Relaxed crystal structures

Cs2Zn3N2S (P-62m), relaxed in r2SCAN:
{"group": "P-62m", "cell": {"a": 6.19, "c": 6.197}, "sites": [["Cs", "2c", "1/3", "2/3", 0], ["Zn", "3g", 0.3935, 0, 0.5], ["N", "2d", "1/3", "2/3", 0.5], ["S", "1b", 0, 0, 0.5]]}

Cs2Zn3N2S (R-3m), relaxed in r2SCAN:
{"group": "R-3m", "cell": {"a": 5.903, "c": 18.44}, "sites": [["Cs", "6c", 0, 0, 0.1282], ["Zn", "9e", 0.5, 0, 0], ["N", "6c", 0, 0, 0.2943], ["S", "3b", 0, 0, 0.5]]}

Cs2Zn3N2S (P1), relaxed in r2SCAN:
{"group": "P1", "cell": {"a": 6.339, "b": 6.076, "c": 12.607, "alpha": 85.83, "beta": 82.38, "gamma": 58.22}, "sites": [["Cs", "1a", 0.577, 0.65, 0.267], ["Cs", "1a", 0.2397, 0.2745, 0.4254], ["Cs", "1a", 0.487, 0.606, 0.7683], ["Cs", "1a", 0.8432, -0.0555, 0.6592], ["Zn", "1a", 0.8526, 0.2187, 1.0385], ["Zn", "1a", 0.3488, 0.1946, 0.0763], ["Zn", "1a", 0.9418, -0.0331, 0.2143], ["Zn", "1a", 0.857, 0.7358, 0.0346], ["Zn", "1a", 0.3668, 0.6896, 1.0188], ["Zn", "1a", 0.0623, 0.4066, 0.88], ["N", "1a", 0.1763, 0.0028, 0.1059], ["N", "1a", 0.6835, 0.0463, 0.12], ["N", "1a", 0.7239, 0.5495, 0.9683], ["N", "1a", 0.2136, 0.5018, 0.9809], ["S", "1a", 0.9173, -0.0613, 0.3923], ["S", "1a", 0.1635, 0.2808, 0.707]]}

Cs2Zn3N2S (Cm), relaxed in r2SCAN:
{"group": "Cm", "cell": {"a": 10.27, "b": 5.889, "c": 7.027, "beta": 114.78}, "sites": [["Cs", "2a", 0.659, 0, 0.385], ["Cs", "2a", 0.3822, 0, 0.5975], ["Zn", "2a", -0.014, 0, 0.0923], ["Zn", "4b", 0.2212, 0.2464, -0.0355], ["N", "2a", 0.7844, 0, 0.8746], ["N", "2a", 0.1712, 0, 0.077], ["S", "2a", 0.0071, 0, 0.4324]]}

Cs2Zn3N2S (C2), relaxed in r2SCAN:
{"group": "C2", "cell": {"a": 10.31, "b": 6.001, "c": 7.691, "beta": 128.28}, "sites": [["Cs", "4c", 0.6137, 0.03, 0.3979], ["Zn", "2a", 0, -0.0783, 0], ["Zn", "4c", 0.8028, 0.1294, 0.1116], ["N", "4c", 0.7901, -0.0816, 0.9119], ["S", "2b", 0, 0.0261, 0.5]]}

Cs2Zn3N2S (C2/c), relaxed in r2SCAN:
{"group": "C2/c", "cell": {"a": 5.342, "b": 26.832, "c": 5.349, "beta": 95.93}, "sites": [["Cs", "4e", 0, 0.1193, 0.25], ["Cs", "4e", 0, 0.7497, 0.25], ["Zn", "4e", 0, 0.4122, 0.25], ["Zn", "4e", 0, 0.5133, 0.25], ["Zn", "4e", 0, 0.9659, 0.25], ["N", "8f", 0.1988, 0.4573, 0.0565], ["S", "4e", 0, 0.3274, 0.25]]}

Cs2Zn3N2S (P-1), relaxed in r2SCAN:
{"group": "P-1", "cell": {"a": 5.69, "b": 5.883, "c": 13.543, "alpha": 94.76, "beta": 96.52, "gamma": 114.36}, "sites": [["Cs", "2i", 0.8985, 0.3962, 0.2453], ["Cs", "2i", 0.6253, 0.7823, 0.3947], ["Zn", "2i", 0.2441, 0.9964, 0.9778], ["Zn", "2i", 0.2739, 0.0582, 0.1776], ["Zn", "2i", 0.3143, 0.5582, 0.0842], ["N", "2i", 0.1423, 0.2186, 0.0779], ["N", "2i", 0.4562, 0.8994, 0.1017], ["S", "2i", 0.2622, 0.1014, 0.3445]]}

Cs2Zn3N2S (Pc), relaxed in r2SCAN:
{"group": "Pc", "cell": {"a": 6.324, "b": 12.446, "c": 6.042, "beta": 122.16}, "sites": [["Cs", "2a", 0.354, 0.2285, 0.652], ["Cs", "2a", 0.6737, 0.3897, 0.2871], ["Zn", "2a", 0.1132, 0.0002, 0.2311], ["Zn", "2a", 0.6208, 0.0368, 0.1967], ["Zn", "2a", -0.0092, 0.1733, 0.9665], ["N", "2a", 0.7788, 0.0645, -0.0018], ["N", "2a", 0.2738, 0.0754, 0.0582], ["S", "2a", 0.9765, 0.3514, 0.9417]]}

Cs2Zn3N2S (P-1), relaxed in r2SCAN:
{"group": "P-1", "cell": {"a": 5.839, "b": 6.292, "c": 13.303, "alpha": 83.08, "beta": 95.66, "gamma": 123.82}, "sites": [["Cs", "2i", 0.4948, 0.5726, 0.2495], ["Cs", "2i", 0.8382, 0.1959, 0.3924], ["Zn", "2i", 0.2492, 0.9327, 0.1721], ["Zn", "2i", 0.8129, 0.0254, 0.0489], ["Zn", "2i", 0.7821, 0.4386, 0.0907], ["N", "2i", -0.0563, 0.7852, 0.0694], ["N", "2i", 0.6328, 0.1049, 0.1365], ["S", "2i", 0.156, 0.8713, 0.3409]]}

Cs2Zn3N2S (P21), relaxed in r2SCAN:
{"group": "P2_1", "cell": {"a": 5.583, "b": 6.706, "c": 10.686, "beta": 87.39}, "sites": [["Cs", "2a", 0.7768, 0.4, 0.2325], ["Cs", "2a", 0.734, 1.1308, 0.5508], ["Zn", "2a", 0.6393, 0.1271, 0.0002], ["Zn", "2a", 0.8546, 0.8001, 0.0338], ["Zn", "2a", 0.2445, 0.007, 0.151], ["N", "2a", 0.9788, 0.078, 0.0395], ["N", "2a", 0.5093, 0.8583, 0.0635], ["S", "2a", 0.2513, 0.1278, 0.3515]]}

Cs2Zn3N2S (P21), relaxed in r2SCAN:
{"group": "P2_1", "cell": {"a": 6.329, "b": 5.159, "c": 12.272, "beta": 89.7}, "sites": [["Cs", "2a", 0.3989, 0.66, 0.2251], ["Cs", "2a", 0.7618, 0.614, 0.532], ["Zn", "2a", 0.8949, 0.2519, -0.0049], ["Zn", "2a", 0.3722, 0.2075, 0.0342], ["Zn", "2a", 0.839, 1.0481, 0.1767], ["N", "2a", 0.1053, 0.0638, 0.0911], ["N", "2a", 0.6457, 0.0396, 0.0474], ["S", "2a", 0.7441, 1.1085, 0.3513]]}

Cs2Zn3N2S (P-1), relaxed in r2SCAN:
{"group": "P-1", "cell": {"a": 5.731, "b": 7.207, "c": 11.502, "alpha": 93.03, "beta": 81.4, "gamma": 61.1}, "sites": [["Cs", "2i", 0.1469, 0.4066, 0.2468], ["Cs", "2i", 0.3958, 0.8097, 0.3778], ["Zn", "2i", 0.0343, -0.0431, 0.1218], ["Zn", "2i", 0.6466, -0.2058, 0.0501], ["Zn", "2i", 0.7201, 0.3969, 0.0437], ["N", "2i", 0.573, 0.3152, -0.1033], ["N", "2i", 0.0808, 0.1622, 0.0174], ["S", "2i", 0.776, 0.0948, 0.3118]]}

Cs2Zn3N2S (P-1), relaxed in r2SCAN:
{"group": "P-1", "cell": {"a": 6.294, "b": 5.724, "c": 13.301, "alpha": 91.84, "beta": 96.98, "gamma": 57.9}, "sites": [["Cs", "2i", 0.4222, 0.5053, 0.2494], ["Cs", "2i", 0.1423, 0.1615, 0.3924], ["Zn", "2i", 0.843, 1.2187, 0.0905], ["Zn", "2i", 0.2872, 0.1873, 0.0486], ["Zn", "2i", 0.8164, 0.7512, 0.1721], ["N", "2i", 0.6579, 1.0571, 0.0694], ["N", "2i", 0.0276, 0.3678, 0.1363], ["S", "2i", 0.7839, 0.8439, 0.3408]]}

Cs2Zn3N2S (Cc), relaxed in r2SCAN:
{"group": "Cc", "cell": {"a": 5.951, "b": 25.145, "c": 5.889, "beta": 114.95}, "sites": [["Cs", "4a", 0, 0.1136, 0], ["Cs", "4a", 0.2189, 0.3015, 0.834], ["Zn", "4a", 0.2398, 0.4811, 0.7836], ["Zn", "4a", 0.2468, 0.0002, 0.8262], ["Zn", "4a", 0.3673, 0.0869, 0.6819], ["N", "4a", 0.0775, 0.4671, 0.4231], ["N", "4a", 0.0827, 0.039, 0.4926], ["S", "4a", 0.3768, 0.1754, 0.6765]]}

Cs2Zn3N2S (Cc), relaxed in r2SCAN:
{"group": "Cc", "cell": {"a": 6.319, "b": 24.91, "c": 5.919, "beta": 120.45}, "sites": [["Cs", "4a", 0.354, 0.1137, 0.652], ["Cs", "4a", 0.6231, 0.1961, 0.2786], ["Zn", "4a", 0.1045, 0.0001, 0.2331], ["Zn", "4a", 0.6114, 0.0187, 0.1987], ["Zn", "4a", 0.9847, 0.0867, 0.9662], ["N", "4a", 0.776, 0.0319, 0.9999], ["N", "4a", 0.2691, 0.0383, 0.0602], ["S", "4a", 0.9724, 0.1756, 0.9351]]}

Cs2Zn3N2S (P21/m), relaxed in r2SCAN:
{"group": "P2_1/m", "cell": {"a": 6.962, "b": 6.078, "c": 10.107, "beta": 95.43}, "sites": [["Cs", "2e", 0.1373, 0.25, 0.2995], ["Cs", "2e", 0.7278, 0.25, 0.9682], ["Zn", "2e", 0.6321, 0.25, 0.5147], ["Zn", "4f", 0.3573, 0.0304, 0.7099], ["N", "2e", 0.5491, 0.25, 0.6784], ["N", "2e", 0.7267, 0.25, 0.3519], ["S", "2e", 0.1928, 0.25, 0.861]]}
